Relaxed crystal structures

RbLuW2O8 (P-3m1), relaxed in HSE06:
{"group": "P-3m1", "cell": {"a": 5.968, "c": 7.863}, "sites": [["Rb", "1a", 0, 0, 0], ["Lu", "1b", 0, 0, 0.5], ["W", "2d", "1/3", "2/3", 0.2583], ["O", "2d", "1/3", "2/3", 0.0385], ["O", "6i", 0.1697, 0.8303, 0.3303]]}

Rb2TeO3 (P-3m1), relaxed in HSE06:
{"group": "P-3m1", "cell": {"a": 6.627, "c": 7.554}, "sites": [["Rb", "1a", 0, 0, 0], ["Rb", "1b", 0, 0, 0.5], ["Te", "2d", "1/3", "2/3", 0.1581], ["Rb", "2d", "1/3", "2/3", 0.6314], ["O", "6i", 0.19, 0.81, 0.2689]]}

Rb3LuAs2O6 (P-3m1), relaxed in HSE06:
{"group": "P-3m1", "cell": {"a": 5.9, "c": 7.417}, "sites": [["Rb", "1a", 0, 0, 0], ["Lu", "1b", 0, 0, 0.5], ["As", "2d", "1/3", "2/3", 0.2218], ["Rb", "2d", "1/3", "2/3", 0.6775], ["O", "6i", 0.1785, 0.8215, 0.3252]]}

Cs2RbBe2TaO6 (P-3m1), relaxed in HSE06:
{"group": "P-3m1", "cell": {"a": 5.538, "c": 7.165}, "sites": [["Rb", "1a", 0, 0, 0], ["Ta", "1b", 0, 0, 0.5], ["Be", "2d", "1/3", "2/3", 0.3442], ["Cs", "2d", "1/3", "2/3", 0.7897], ["O", "6i", 0.1708, 0.8292, 0.3384]]}

Rb2LiLu(BO3)2 (P-3m1), relaxed in HSE06:
{"group": "P-3m1", "cell": {"a": 5.461, "c": 6.124}, "sites": [["Li", "1a", 0, 0, 0], ["Lu", "1b", 0, 0, 0.5], ["B", "2d", "1/3", "2/3", 0.2816], ["Rb", "2d", "1/3", "2/3", 0.8081], ["O", "6i", 0.1867, 0.8133, 0.2766]]}

RbBiW2O8 (P-3m1), relaxed in HSE06:
{"group": "P-3m1", "cell": {"a": 6.077, "c": 7.983}, "sites": [["Rb", "1a", 0, 0, 0], ["Bi", "1b", 0, 0, 0.5], ["W", "2d", "1/3", "2/3", 0.2466], ["O", "2d", "1/3", "2/3", 0.0304], ["O", "6i", 0.1723, 0.8277, 0.3174]]}

RbTlW2O8 (P-3m1), relaxed in HSE06:
{"group": "P-3m1", "cell": {"a": 5.957, "c": 7.847}, "sites": [["Rb", "1a", 0, 0, 0], ["Tl", "1b", 0, 0, 0.5], ["W", "2d", "1/3", "2/3", 0.2577], ["O", "2d", "1/3", "2/3", 0.0377], ["O", "6i", 0.1689, 0.8311, 0.3274]]}

RbLuW2O8 (I-4), relaxed in HSE06:
{"group": "I-4", "cell": {"a": 5.363, "c": 11.798}, "sites": [["W", "2a", 0, 0, 0], ["Rb", "2b", 0, 0, 0.5], ["W", "2c", 0, 0.5, 0.25], ["Lu", "2d", 0, 0.5, 0.75], ["O", "8g", 0.2425, 0.1148, 0.0893], ["O", "8g", 0.8288, 0.7339, 0.323]]}

RbLuW2O8 (R-3), relaxed in HSE06:
{"group": "R-3", "cell": {"a": 5.656, "c": 26.441}, "sites": [["Lu", "3a", 0, 0, 0], ["Rb", "3b", 0, 0, 0.5], ["W", "6c", 0, 0, 0.2631], ["O", "6c", 0, 0, 0.1974], ["O", "18f", 0.278, 0.3442, 0.9511]]}
